Relaxed structures from a DFT study of Rh(cyclo[C(CHCH3)CHCHCHCH]) adsorbed on Rh(211)

They can include metastable forms and reference structures, such as a clean host or a free molecule. Learned potentials proposed many of the starting structures, and made any amorphous part.

A slab (C7H8Rh73), relaxed in rev-vdW-DF2 with the first 36 atoms held:
88
Lattice="10.4379 0 0 -2.0876 10.227 0 0 0 25" pbc="T T F"
Rh 9.394 0.852 6
Rh 7.307 2.557 6
Rh 5.219 4.261 6
Rh 3.131 5.966 6
Rh 1.044 7.67 6
Rh -1.044 9.375 6
Rh 3.479 0 6.778
Rh 1.392 1.704 6.778
Rh -0.696 3.409 6.778
Rh 7.654 5.114 6.778
Rh 5.567 6.818 6.778
Rh 3.479 8.523 6.778
Rh 5.915 0.852 7.556
Rh 3.827 2.557 7.556
Rh 1.74 4.261 7.556
Rh -0.348 5.966 7.556
Rh 8.002 7.67 7.556
Rh 5.915 9.375 7.556
Rh 0 0 8.334
Rh 8.35 1.704 8.334
Rh 6.263 3.409 8.334
Rh 4.175 5.114 8.334
Rh 2.088 6.818 8.334
Rh 0 8.523 8.334
Rh 2.436 0.852 9.112
Rh 0.348 2.557 9.112
Rh 8.698 4.261 9.112
Rh 6.611 5.966 9.112
Rh 4.523 7.67 9.112
Rh 2.436 9.375 9.112
Rh 6.959 0 9.89
Rh 4.871 1.704 9.89
Rh 2.783 3.409 9.89
Rh 0.696 5.114 9.89
Rh -1.392 6.818 9.89
Rh 6.959 8.523 9.89
Rh -1.051 9.365 10.65
Rh 9.388 0.833 10.665
Rh 7.293 2.544 10.658
Rh 5.212 4.252 10.66
Rh 3.121 5.95 10.658
Rh 1.026 7.661 10.665
Rh 1.385 1.675 11.43
Rh 9.727 3.381 11.403
Rh 7.643 5.098 11.39
Rh 5.555 6.803 11.39
Rh 3.455 8.502 11.403
Rh 1.365 10.215 11.43
Rh 5.898 0.864 12.192
Rh 3.82 2.547 12.193
Rh 1.755 4.247 12.192
Rh -0.344 5.952 12.175
Rh 8.001 7.667 12.173
Rh 5.901 9.376 12.174
Rh 10.416 0.03 13.023
Rh 8.334 1.701 13.026
Rh 6.266 3.419 13.036
Rh 4.186 5.12 13.034
Rh 2.087 6.802 13.024
Rh 0.034 8.51 13.026
Rh 0.306 2.584 13.699
Rh 8.677 4.257 13.696
Rh 6.602 5.954 13.694
Rh 4.524 7.65 13.696
Rh 2.47 9.339 13.699
Rh 2.399 0.823 13.927
Rh 0.633 5.099 14.413
Rh 9.016 6.768 14.445
Rh 6.916 8.479 14.439
Rh 4.868 10.163 14.413
Rh 4.862 1.648 14.455
Rh 2.739 3.401 14.454
Rh -1.156 9.234 15.159
C 2.585 1.1 16.23
C 4.065 1.003 16.341
C 2.272 2.548 16.357
C 4.609 2.322 16.51
C 3.501 3.276 16.507
H 4.543 0.082 16.681
H 1.304 2.9 16.712
C 1.708 0.046 16.751
H 5.596 2.555 16.909
H 3.59 4.293 16.891
H -0.165 1.15 16.975
H 0.194 9.449 17.216
C 0.472 0.451 17.538
H 8.212 9.803 17.805
H 0.766 0.948 18.483

A slab (C7H8Rh73), relaxed in rev-vdW-DF2 with the first 36 atoms held:
88
Lattice="10.4379 0 0 -2.0876 10.227 0 0 0 25" pbc="T T F"
Rh 9.394 0.852 6
Rh 7.307 2.557 6
Rh 5.219 4.261 6
Rh 3.131 5.966 6
Rh 1.044 7.67 6
Rh -1.044 9.375 6
Rh 3.479 0 6.778
Rh 1.392 1.704 6.778
Rh -0.696 3.409 6.778
Rh 7.654 5.114 6.778
Rh 5.567 6.818 6.778
Rh 3.479 8.523 6.778
Rh 5.915 0.852 7.556
Rh 3.827 2.557 7.556
Rh 1.74 4.261 7.556
Rh -0.348 5.966 7.556
Rh 8.002 7.67 7.556
Rh 5.915 9.375 7.556
Rh 0 0 8.334
Rh 8.35 1.704 8.334
Rh 6.263 3.409 8.334
Rh 4.175 5.114 8.334
Rh 2.088 6.818 8.334
Rh 0 8.523 8.334
Rh 2.436 0.852 9.112
Rh 0.348 2.557 9.112
Rh 8.698 4.261 9.112
Rh 6.611 5.966 9.112
Rh 4.523 7.67 9.112
Rh 2.436 9.375 9.112
Rh 6.959 0 9.89
Rh 4.871 1.704 9.89
Rh 2.783 3.409 9.89
Rh 0.696 5.114 9.89
Rh -1.392 6.818 9.89
Rh 6.959 8.523 9.89
Rh 7.297 2.543 10.638
Rh 5.189 4.257 10.626
Rh 3.124 5.963 10.65
Rh 1.04 7.664 10.646
Rh 9.391 0.833 10.673
Rh -1.057 9.365 10.668
Rh 1.369 1.674 11.428
Rh 9.734 3.378 11.407
Rh 7.635 5.086 11.396
Rh 5.549 6.796 11.413
Rh 3.462 8.504 11.4
Rh 1.376 10.204 11.401
Rh 5.925 0.836 12.184
Rh 3.823 2.548 12.176
Rh 1.723 4.242 12.181
Rh -0.352 5.948 12.165
Rh 8.016 7.669 12.178
Rh 5.912 9.378 12.185
Rh 8.364 1.696 12.981
Rh 6.237 3.424 12.963
Rh 4.16 5.105 13.02
Rh 2.076 6.812 13.046
Rh 0.013 8.514 13.027
Rh -2.077 10.198 13.255
Rh 2.486 0.847 13.7
Rh 8.684 4.254 13.731
Rh 6.593 5.915 13.718
Rh 4.478 7.657 13.701
Rh 2.45 9.369 13.711
Rh 0.307 2.525 13.83
Rh 4.884 1.702 14.438
Rh 2.767 3.379 14.417
Rh 0.673 5.082 14.415
Rh 9.021 6.751 14.399
Rh 6.866 8.39 14.403
Rh 4.922 10.198 14.545
Rh 7.232 2.583 15.162
C 0.158 0.203 15.47
C -0.219 1.62 15.7
H -0.897 10.129 15.697
C 7.428 9.555 15.989
C 8.818 1.594 16.241
C 8.346 0.186 16.264
H 0.49 2.21 16.303
H -0.796 4.21 16.7
H 7.691 8.756 16.703
C 8.21 2.614 17.034
H 5.56 10.116 17.058
C 8.921 3.868 17.459
H 8.206 4.685 17.637
H 7.417 2.279 17.72
H 9.469 3.698 18.405

A slab (C7H8Rh73), relaxed in rev-vdW-DF2 with the first 36 atoms held:
88
Lattice="10.4379 0 0 -2.0876 10.227 0 0 0 25" pbc="T T F"
Rh 9.394 0.852 6
Rh 7.307 2.557 6
Rh 5.219 4.261 6
Rh 3.131 5.966 6
Rh 1.044 7.67 6
Rh -1.044 9.375 6
Rh 3.479 0 6.778
Rh 1.392 1.704 6.778
Rh -0.696 3.409 6.778
Rh 7.654 5.114 6.778
Rh 5.567 6.818 6.778
Rh 3.479 8.523 6.778
Rh 5.915 0.852 7.556
Rh 3.827 2.557 7.556
Rh 1.74 4.261 7.556
Rh -0.348 5.966 7.556
Rh 8.002 7.67 7.556
Rh 5.915 9.375 7.556
Rh 0 0 8.334
Rh 8.35 1.704 8.334
Rh 6.263 3.409 8.334
Rh 4.175 5.114 8.334
Rh 2.088 6.818 8.334
Rh 0 8.523 8.334
Rh 2.436 0.852 9.112
Rh 0.348 2.557 9.112
Rh 8.698 4.261 9.112
Rh 6.611 5.966 9.112
Rh 4.523 7.67 9.112
Rh 2.436 9.375 9.112
Rh 6.959 0 9.89
Rh 4.871 1.704 9.89
Rh 2.783 3.409 9.89
Rh 0.696 5.114 9.89
Rh -1.392 6.818 9.89
Rh 6.959 8.523 9.89
Rh 3.112 5.951 10.649
Rh -1.048 9.369 10.65
Rh 9.386 0.838 10.652
Rh 7.295 2.536 10.652
Rh 5.205 4.245 10.654
Rh 1.031 7.659 10.652
Rh 1.381 1.684 11.401
Rh 9.727 3.385 11.404
Rh 7.645 5.099 11.395
Rh 5.555 6.806 11.394
Rh 3.459 8.502 11.405
Rh 1.374 10.212 11.4
Rh 5.895 0.861 12.204
Rh 3.825 2.554 12.211
Rh 1.752 4.243 12.204
Rh -0.342 5.961 12.18
Rh 8.005 7.673 12.172
Rh 5.909 9.379 12.181
Rh 10.433 0 13.041
Rh 8.336 1.703 13.031
Rh 6.3 3.404 12.997
Rh 4.163 5.15 12.996
Rh 2.089 6.803 13.029
Rh 0.001 8.518 13.04
Rh 2.408 0.82 13.677
Rh 0.328 2.55 13.688
Rh 8.701 4.259 13.709
Rh 6.615 5.968 13.742
Rh 4.521 7.67 13.71
Rh 2.433 9.351 13.687
Rh 0.65 5.081 14.421
Rh 9.016 6.775 14.413
Rh 6.924 8.483 14.413
Rh 4.85 10.174 14.42
Rh 4.844 1.613 14.579
Rh 2.706 3.37 14.578
Rh 5.191 4.227 15.111
C 3.712 1.263 16.442
C 2.595 2.23 16.453
H 3.56 0.193 16.586
H 1.561 1.926 16.617
C 4.921 1.966 16.745
C 3.13 3.522 16.756
C 4.587 3.39 16.949
H 5.831 1.507 17.13
H 2.56 4.37 17.139
H 7.357 3.347 17.199
C 5.495 4.464 17.207
H 7.541 5.105 17.357
H 5.046 5.421 17.501
C 6.916 4.249 17.647
H 6.972 4.149 18.747

A slab (C7H8Rh73), relaxed in rev-vdW-DF2 with the first 36 atoms held:
88
Lattice="10.4379 0 0 -2.0876 10.227 0 0 0 25" pbc="T T F"
Rh 9.394 0.852 6
Rh 7.307 2.557 6
Rh 5.219 4.261 6
Rh 3.131 5.966 6
Rh 1.044 7.67 6
Rh -1.044 9.375 6
Rh 3.479 0 6.778
Rh 1.392 1.704 6.778
Rh -0.696 3.409 6.778
Rh 7.654 5.114 6.778
Rh 5.567 6.818 6.778
Rh 3.479 8.523 6.778
Rh 5.915 0.852 7.556
Rh 3.827 2.557 7.556
Rh 1.74 4.261 7.556
Rh -0.348 5.966 7.556
Rh 8.002 7.67 7.556
Rh 5.915 9.375 7.556
Rh 0 0 8.334
Rh 8.35 1.704 8.334
Rh 6.263 3.409 8.334
Rh 4.175 5.114 8.334
Rh 2.088 6.818 8.334
Rh 0 8.523 8.334
Rh 2.436 0.852 9.112
Rh 0.348 2.557 9.112
Rh 8.698 4.261 9.112
Rh 6.611 5.966 9.112
Rh 4.523 7.67 9.112
Rh 2.436 9.375 9.112
Rh 6.959 0 9.89
Rh 4.871 1.704 9.89
Rh 2.783 3.409 9.89
Rh 0.696 5.114 9.89
Rh -1.392 6.818 9.89
Rh 6.959 8.523 9.89
Rh 9.381 0.837 10.658
Rh 7.297 2.55 10.657
Rh 5.211 4.252 10.656
Rh 3.123 5.952 10.657
Rh 1.032 7.66 10.661
Rh -1.054 9.362 10.651
Rh 1.383 1.673 11.411
Rh 9.726 3.394 11.396
Rh 7.635 5.097 11.397
Rh 5.542 6.802 11.4
Rh 3.447 8.513 11.431
Rh 1.388 10.198 11.421
Rh 5.906 0.856 12.186
Rh 3.836 2.529 12.202
Rh 1.745 4.252 12.179
Rh -0.351 5.961 12.175
Rh 7.989 7.672 12.172
Rh 5.89 9.383 12.196
Rh 10.405 0.032 13.026
Rh 8.341 1.707 13.02
Rh 6.275 3.407 13.041
Rh 4.181 5.1 13.038
Rh 2.086 6.802 13.027
Rh 0.038 8.498 13.01
Rh 2.398 0.845 13.735
Rh 0.319 2.573 13.71
Rh 8.689 4.264 13.698
Rh 6.611 5.954 13.7
Rh 4.535 7.628 13.684
Rh 2.438 9.337 13.839
Rh 2.714 3.397 14.409
Rh 0.653 5.081 14.42
Rh 9.025 6.79 14.44
Rh 6.946 8.477 14.444
Rh 4.835 1.729 14.464
Rh 4.858 10.172 14.452
Rh -1.076 9.285 15.147
C 2.562 9.107 16.009
H 2.335 8.055 16.206
C 3.91 9.671 16.27
C 1.585 10.144 16.298
C 5.818 0.874 16.469
C 4.399 1.175 16.466
C 0.203 9.914 16.661
H 4.67 9.092 16.804
H 6.569 1.535 16.899
H 1.603 1.74 16.858
H 3.973 2.032 16.99
H 0.078 8.9 17.108
C 1.545 0.783 17.399
H 0.477 0.533 17.51
H 1.951 0.928 18.417

A slab (C7H8Rh73), relaxed in rev-vdW-DF2 with the first 36 atoms held:
88
Lattice="10.4379 0 0 -2.0876 10.227 0 0 0 25" pbc="T T F"
Rh 9.394 0.852 6
Rh 7.307 2.557 6
Rh 5.219 4.261 6
Rh 3.131 5.966 6
Rh 1.044 7.67 6
Rh -1.044 9.375 6
Rh 3.479 0 6.778
Rh 1.392 1.704 6.778
Rh -0.696 3.409 6.778
Rh 7.654 5.114 6.778
Rh 5.567 6.818 6.778
Rh 3.479 8.523 6.778
Rh 5.915 0.852 7.556
Rh 3.827 2.557 7.556
Rh 1.74 4.261 7.556
Rh -0.348 5.966 7.556
Rh 8.002 7.67 7.556
Rh 5.915 9.375 7.556
Rh 0 0 8.334
Rh 8.35 1.704 8.334
Rh 6.263 3.409 8.334
Rh 4.175 5.114 8.334
Rh 2.088 6.818 8.334
Rh 0 8.523 8.334
Rh 2.436 0.852 9.112
Rh 0.348 2.557 9.112
Rh 8.698 4.261 9.112
Rh 6.611 5.966 9.112
Rh 4.523 7.67 9.112
Rh 2.436 9.375 9.112
Rh 6.959 0 9.89
Rh 4.871 1.704 9.89
Rh 2.783 3.409 9.89
Rh 0.696 5.114 9.89
Rh -1.392 6.818 9.89
Rh 6.959 8.523 9.89
Rh 9.384 0.842 10.658
Rh 7.3 2.548 10.654
Rh 5.213 4.252 10.657
Rh 3.117 5.951 10.66
Rh 1.033 7.659 10.652
Rh -1.052 9.363 10.658
Rh 1.393 1.668 11.444
Rh 9.734 3.38 11.401
Rh 7.643 5.093 11.395
Rh 5.553 6.8 11.398
Rh 3.45 8.506 11.41
Rh 1.361 10.22 11.426
Rh 5.889 0.853 12.194
Rh 3.829 2.55 12.182
Rh 1.753 4.238 12.2
Rh -0.339 5.952 12.173
Rh 7.996 7.668 12.171
Rh 5.902 9.378 12.179
Rh 8.331 1.706 13.039
Rh 6.26 3.423 13.034
Rh 4.178 5.104 13.025
Rh 2.125 6.795 13.035
Rh -0.033 8.558 13
Rh 8.334 10.221 13.025
Rh 0.297 2.558 13.682
Rh 8.686 4.26 13.699
Rh 6.613 5.958 13.696
Rh 4.541 7.649 13.714
Rh 2.44 9.338 13.73
Rh 2.39 0.83 13.924
Rh 4.886 1.68 14.44
Rh 0.649 5.099 14.445
Rh 9.019 6.789 14.426
Rh 6.933 8.475 14.419
Rh 4.867 10.161 14.409
Rh 2.729 3.398 14.458
Rh 0.932 7.652 15.151
C 1.878 1.117 16.047
C 3.063 0.309 16.193
H 0.866 0.743 16.21
C 2.24 2.527 16.317
C 4.21 1.227 16.37
C 3.677 2.58 16.468
C 1.046 9.128 16.6
H 1.551 3.209 16.821
H 5.088 0.905 16.939
H 4.225 3.405 16.919
H 2.041 8.912 17.034
H -1.08 8.846 17.061
C -0.092 8.621 17.485
H -0.035 7.531 17.649
H -0.027 9.093 18.484
